Relaxed structures: P63/mmc Mg(0001) on P4/mmm SrNb4O6(001)

12 cells of Mg(0001) on 6 of SrNb4O6(001), with [11-20] along [120]; the film is strained by +4.2% and −2.7% in the plane and −0.4% along its normal. The learned potential PET-MAD placed the film on the substrate, for up to three pairs of terminations. DFT then relaxed up to 6 Å on each side of the interface, with the rest of the substrate held and the rest of the film rigid, and the same atoms of each slab alone.

The interface (Mg60Nb48O72Sr12), relaxed in r2SCAN+rVV10:
192
Lattice="4.162 8.324 0 -8.324 8.324 0 0 0 40.32" pbc="T T F"
O -2.11 6.226 6.766
O 2.052 6.226 6.766
O -6.272 10.388 6.766
O -2.11 10.388 6.766
O 2.052 10.388 6.766
O -2.11 14.55 6.766
Sr -4.142 4.167 7.118
Sr 0.02 4.167 7.118
Sr -8.304 8.329 7.118
Sr -4.142 8.329 7.118
Sr 0.02 8.329 7.118
Sr -4.142 12.491 7.118
Nb -2.079 2.08 8.708
O -0.003 2.083 8.707
O -2.074 4.158 8.707
Nb -6.241 6.242 8.708
O -4.165 6.245 8.707
Nb -2.079 6.242 8.708
O -0.003 6.245 8.707
Nb 2.083 6.242 8.708
O -6.236 8.32 8.707
O -2.074 8.32 8.707
O 2.088 8.32 8.707
Nb -6.241 10.405 8.708
O -4.165 10.407 8.707
Nb -2.079 10.405 8.708
O -0.003 10.407 8.707
O -6.236 12.482 8.707
O -2.074 12.482 8.707
O -4.165 14.569 8.707
O -2.091 6.236 10.658
O 2.071 6.236 10.658
O -6.253 10.398 10.658
O -2.091 10.398 10.658
O 2.071 10.398 10.658
O -2.091 14.56 10.658
Sr -4.156 4.167 10.883
Sr 0.006 4.167 10.883
Sr -8.318 8.329 10.883
Sr -4.156 8.329 10.883
Sr 0.006 8.329 10.883
Sr -4.156 12.491 10.883
O 0 2.081 12.598
O -2.081 4.162 12.598
O 2.081 4.162 12.598
O -4.162 6.243 12.598
O 0 6.243 12.598
O -6.243 8.324 12.598
O -2.081 8.324 12.598
O 2.081 8.324 12.598
O -4.162 10.405 12.598
O 0 10.405 12.598
O -2.081 12.486 12.598
O -4.162 14.567 12.598
Nb -2.081 2.081 12.776
Nb -6.243 6.243 12.776
Nb -2.081 6.243 12.776
Nb 2.081 6.243 12.776
Nb -6.243 10.405 12.776
Nb -2.081 10.405 12.776
Nb 0 2.081 14.722
Nb -2.081 4.162 14.722
Nb 2.081 4.162 14.722
Nb -4.162 6.243 14.722
Nb 0 6.243 14.722
Nb -6.243 8.324 14.722
Nb -2.081 8.324 14.722
Nb 2.081 8.324 14.722
Nb -4.162 10.405 14.722
Nb 0 10.405 14.722
Nb -2.081 12.486 14.722
Nb -4.162 14.567 14.722
O 0 0 14.814
O -4.162 4.162 14.814
O 0 4.162 14.814
O -4.162 8.324 14.814
O 0 8.324 14.814
O -4.162 12.486 14.814
Nb -2.08 6.244 16.846
Nb -2.08 10.397 16.841
O -2.086 12.484 16.831
Nb -2.082 2.088 16.861
O -0.001 2.062 16.851
O -2.072 4.164 16.855
O 2.077 4.163 16.855
Nb -6.241 6.243 16.854
O -4.162 6.246 16.855
Nb 2.079 6.244 16.856
O 0.001 6.254 16.855
O -6.253 8.324 16.861
O -2.084 8.322 16.862
O 2.095 8.327 16.863
Nb -6.245 10.405 16.859
O -4.165 10.402 16.855
O 0.002 10.399 16.856
O -4.163 14.584 16.854
O -4.154 4.159 18.866
O -0.001 4.175 18.882
O -4.154 8.319 18.895
O -0.009 8.333 18.895
O -4.17 12.477 18.87
Nb -2.08 12.485 18.948
Nb 0.004 2.105 18.964
Nb -2.074 4.156 18.997
Nb 2.073 4.168 18.993
Nb -4.16 6.232 18.983
Nb -0.005 6.257 18.986
Nb -6.207 8.313 18.982
Nb -2.086 8.331 19.013
Nb 2.055 8.333 18.982
Nb -4.173 10.405 18.983
Nb 0.005 10.409 18.992
Nb -4.157 14.535 18.962
O -4.156 16.64 19.054
Nb -2.097 10.42 20.949
Nb -2.115 2.13 20.991
Nb 2.016 6.22 20.988
Nb -2.089 6.263 20.991
Nb -6.196 10.452 20.995
O -2.098 12.465 21.009
Nb -2.016 14.464 20.956
O 0.011 1.963 21.067
O -1.995 4.175 21.083
O 2.013 4.172 21.085
O -4.151 6.155 21.1
O -0.017 6.326 21.086
O -6.276 8.3 21.099
O -2.15 8.341 21.108
O 2.179 8.331 21.109
O -4.157 10.485 21.098
O -0.016 10.452 21.098
O -4.154 14.61 21.1
Mg -4.124 16.609 21.366
Mg -1.755 4.088 23.208
Mg 1.788 4.299 23.232
Mg -4.223 5.745 23.246
Mg -0.121 6.517 23.24
Mg -2.423 8.417 23.233
Mg -0.211 10.816 23.181
Mg -4.049 10.954 23.221
Mg -3.98 14.195 23.245
Mg -5.89 8.265 23.295
Mg 2.018 8.452 23.36
Mg 0.176 1.928 23.463
Mg -2.046 12.556 25.484
Mg -3.247 4.054 25.841
Mg 0.032 4.192 25.761
Mg -1.784 6.779 25.815
Mg -0.303 9.435 25.774
Mg -5.006 12.624 25.835
Mg -3.749 15.603 25.804
Mg 1.497 6.866 25.861
Mg -4.841 7.02 25.916
Mg -3.352 9.724 25.897
Mg -6.412 9.919 25.872
Mg -1.416 1.479 25.961
Mg 0.293 2.405 28.393
Mg -4.563 5.179 28.393
Mg -1.441 5.179 28.393
Mg 1.68 5.179 28.393
Mg -6.297 7.954 28.393
Mg -3.175 7.954 28.393
Mg -0.054 7.954 28.393
Mg 3.068 7.954 28.393
Mg -4.909 10.729 28.393
Mg -1.788 10.729 28.393
Mg 1.334 10.729 28.393
Mg -3.522 13.503 28.393
Mg -1.309 1.425 30.977
Mg -3.043 4.2 30.977
Mg 0.079 4.2 30.977
Mg -4.777 6.974 30.977
Mg -1.656 6.974 30.977
Mg 1.466 6.974 30.977
Mg -6.511 9.749 30.977
Mg -3.39 9.749 30.977
Mg -0.268 9.749 30.977
Mg -5.124 12.524 30.977
Mg -2.002 12.524 30.977
Mg -3.737 15.298 30.977
Mg 0.295 2.407 33.581
Mg -4.56 5.182 33.581
Mg -1.439 5.182 33.581
Mg 1.683 5.182 33.581
Mg -6.295 7.957 33.581
Mg -3.173 7.957 33.581
Mg -0.051 7.957 33.581
Mg 3.07 7.957 33.581
Mg -4.907 10.731 33.581
Mg -1.786 10.731 33.581
Mg 1.336 10.731 33.581
Mg -3.52 13.506 33.581

The strained slab of P63/mmc Mg(0001) alone (Mg60), relaxed in r2SCAN+rVV10:
60
Lattice="4.162 8.324 0 -8.324 8.324 0 0 0 24" pbc="T T F"
Mg 0.31 2.406 6.887
Mg -4.547 5.184 6.883
Mg -1.426 5.183 6.883
Mg 1.695 5.182 6.882
Mg -6.281 7.959 6.885
Mg -3.158 7.959 6.886
Mg -0.038 7.956 6.883
Mg 3.082 7.957 6.88
Mg -4.894 10.733 6.883
Mg -1.773 10.735 6.882
Mg 1.35 10.732 6.883
Mg -3.507 13.508 6.882
Mg -1.32 1.416 9.45
Mg -3.055 4.191 9.45
Mg -0.28 9.741 9.449
Mg -5.134 12.518 9.45
Mg -2.013 12.517 9.45
Mg -3.747 15.293 9.449
Mg 0.067 4.192 9.451
Mg -4.788 6.966 9.451
Mg -1.666 6.966 9.451
Mg 1.456 6.966 9.45
Mg -6.521 9.744 9.451
Mg -3.4 9.743 9.451
Mg 0.306 2.408 12.002
Mg -4.55 5.182 12.002
Mg -1.428 5.182 12.002
Mg 1.693 5.182 12.002
Mg -6.284 7.957 12.002
Mg -3.162 7.957 12.002
Mg -0.041 7.957 12.002
Mg 3.081 7.957 12.002
Mg -4.896 10.732 12.002
Mg -1.775 10.732 12.002
Mg 1.347 10.732 12.002
Mg -3.509 13.506 12.002
Mg -1.296 1.428 14.586
Mg -3.03 4.203 14.586
Mg 0.091 4.203 14.586
Mg -4.764 6.977 14.586
Mg -1.643 6.977 14.586
Mg 1.479 6.977 14.586
Mg -6.498 9.752 14.586
Mg -3.377 9.752 14.586
Mg -0.255 9.752 14.586
Mg -5.111 12.527 14.586
Mg -1.99 12.527 14.586
Mg -3.724 15.301 14.586
Mg 0.308 2.41 17.19
Mg -4.547 5.185 17.19
Mg -1.426 5.185 17.19
Mg 1.696 5.185 17.19
Mg -6.282 7.96 17.19
Mg -3.16 7.96 17.19
Mg -0.039 7.96 17.19
Mg 3.083 7.96 17.19
Mg -4.894 10.734 17.19
Mg -1.773 10.734 17.19
Mg 1.349 10.734 17.19
Mg -3.507 13.509 17.19

The interface (Mg60Nb48O72Sr12), relaxed in r2SCAN+rVV10:
192
Lattice="4.162 8.324 0 -8.324 8.324 0 0 0 40.96" pbc="T T F"
O -0.001 2.082 6.617
O -2.086 4.165 6.614
O 2.076 4.165 6.614
O -4.163 6.244 6.617
O -0.001 6.244 6.617
O -6.248 8.327 6.614
O -2.086 8.327 6.614
O 2.076 8.327 6.614
O -4.163 10.406 6.617
O -0.001 10.406 6.617
O -2.086 12.489 6.614
O -4.163 14.568 6.617
Nb -2.077 2.088 6.744
Nb -6.239 6.25 6.744
Nb -2.077 6.25 6.744
Nb 2.085 6.25 6.744
Nb -6.239 10.412 6.744
Nb -2.077 10.412 6.744
Nb -0.001 2.081 8.652
Nb -2.079 4.154 8.652
Nb -4.163 6.243 8.652
Nb -0.001 6.243 8.652
Nb -6.241 8.316 8.652
Nb -2.079 8.316 8.652
Nb 2.083 8.316 8.652
Nb -4.163 10.405 8.652
Nb -0.001 10.405 8.652
Nb -6.241 12.478 8.652
Nb -2.079 12.478 8.652
Nb -4.163 14.567 8.652
O 0.001 0.001 8.823
O -4.161 4.163 8.823
O 0.001 4.163 8.823
O -4.161 8.325 8.823
O 0.001 8.325 8.823
O -4.161 12.487 8.823
Nb -2.081 2.081 10.849
O 0 2.081 10.849
O -2.081 4.162 10.849
O 2.081 4.162 10.849
Nb -6.243 6.243 10.849
O -4.162 6.243 10.849
Nb -2.081 6.243 10.849
O 0 6.243 10.849
Nb 2.081 6.243 10.849
O -6.243 8.324 10.849
O -2.081 8.324 10.849
O 2.081 8.324 10.849
Nb -6.243 10.405 10.849
O -4.162 10.405 10.849
Nb -2.081 10.405 10.849
O 0 10.405 10.849
O -2.081 12.486 10.849
O -4.162 14.567 10.849
O 0 0 12.886
O -4.162 4.162 12.886
O 0 4.162 12.886
O -4.162 8.324 12.886
O 0 8.324 12.886
O -4.162 12.486 12.886
Nb 0 2.081 12.977
Nb -2.081 4.162 12.977
Nb 2.081 4.162 12.977
Nb -4.162 6.243 12.977
Nb 0 6.243 12.977
Nb -6.243 8.324 12.977
Nb -2.081 8.324 12.977
Nb 2.081 8.324 12.977
Nb -4.162 10.405 12.977
Nb 0 10.405 12.977
Nb -2.081 12.486 12.977
Nb -4.162 14.567 12.977
Nb -2.081 2.081 14.924
Nb -6.243 6.243 14.924
Nb -2.081 6.243 14.924
Nb 2.081 6.243 14.924
Nb -6.243 10.405 14.924
Nb -2.081 10.405 14.924
O 0 2.081 15.102
O -2.081 4.162 15.102
O 2.081 4.162 15.102
O -4.162 6.243 15.102
O 0 6.243 15.102
O -6.243 8.324 15.102
O -2.081 8.324 15.102
O 2.081 8.324 15.102
O -4.162 10.405 15.102
O 0 10.405 15.102
O -2.081 12.486 15.102
O -4.162 14.567 15.102
Sr 0.013 4.176 16.845
Sr -4.17 8.326 16.827
Sr 0.032 8.343 16.848
Sr -4.128 4.141 16.881
Sr -4.165 12.482 16.879
Sr -4.153 16.602 16.867
O 1.946 6.288 16.999
O -6.129 6.36 16.985
O -2.121 10.26 17.036
O 2.099 10.334 17.008
O -2.056 6.344 17.104
O -6.277 10.373 17.055
O -4.155 14.539 18.648
O -2.015 4.141 18.792
O -2.043 12.479 18.778
O 2.041 4.165 18.888
Nb -6.215 6.22 18.923
Nb 2.078 6.237 18.949
O -4.149 10.394 18.92
O -0.032 10.372 18.856
Nb -2.026 2.071 18.96
Nb -2.056 6.232 19.049
O -6.226 8.336 19.048
O 2.114 8.325 18.994
Nb -6.229 10.4 18.995
Nb -2.075 10.387 18.965
O 0.015 2.049 19.114
O -4.155 6.233 19.065
O 0.018 6.272 19.14
O -2.072 8.308 19.257
Sr -4.14 12.583 20.615
Sr -0.016 4.132 20.695
Sr -4.225 8.353 20.701
Sr 0.03 12.394 20.653
O 2.461 6.216 20.792
Sr 0.146 8.461 20.759
O 1.785 10.52 20.806
O -2.411 14.492 20.769
Sr -4.134 16.408 20.758
O -6.019 10.569 20.946
O -2.101 10.688 20.918
O -2.121 5.787 20.972
Mg -2.168 5.7 23.028
Mg -5.815 10.694 22.996
Mg -2.304 10.71 22.976
Mg -0.397 2.531 24.047
Mg -5.25 5.299 24.007
Mg 0.921 5.348 24.008
Mg 0.698 10.973 24.025
Mg -6.992 8.031 24.137
Mg 2.387 8.084 24.104
Mg -3.877 8.169 24.127
Mg -4.247 13.425 24.084
Mg -0.713 8.147 24.152
Mg -0.723 4.362 26.534
Mg -1.078 9.948 26.541
Mg -4.178 9.953 26.542
Mg -3.778 4.361 26.609
Mg -5.493 7.1 26.626
Mg -2.382 7.1 26.57
Mg 0.736 7.102 26.634
Mg -7.272 9.865 26.6
Mg 2.082 9.887 26.59
Mg -5.919 12.612 26.558
Mg -2.71 12.642 26.578
Mg -4.476 15.383 26.606
Mg -0.449 2.547 29.14
Mg -5.305 5.322 29.14
Mg -2.183 5.322 29.14
Mg 0.938 5.322 29.14
Mg -7.039 8.097 29.14
Mg -3.918 8.097 29.14
Mg -0.796 8.097 29.14
Mg 2.326 8.097 29.14
Mg -5.652 10.871 29.14
Mg -2.53 10.871 29.14
Mg 0.591 10.871 29.14
Mg -4.264 13.646 29.14
Mg -3.785 4.342 31.724
Mg -0.664 4.342 31.724
Mg -5.52 7.117 31.724
Mg -2.398 7.117 31.724
Mg 0.724 7.117 31.724
Mg -7.254 9.892 31.724
Mg -4.132 9.892 31.724
Mg -1.011 9.892 31.724
Mg 2.111 9.892 31.724
Mg -5.866 12.666 31.724
Mg -2.745 12.666 31.724
Mg -4.479 15.441 31.724
Mg -0.447 2.55 34.328
Mg -5.303 5.325 34.328
Mg -2.181 5.325 34.328
Mg 0.94 5.325 34.328
Mg -7.037 8.099 34.328
Mg -3.915 8.099 34.328
Mg -0.794 8.099 34.328
Mg 2.328 8.099 34.328
Mg -5.649 10.874 34.328
Mg -2.528 10.874 34.328
Mg 0.593 10.874 34.328
Mg -4.262 13.649 34.328
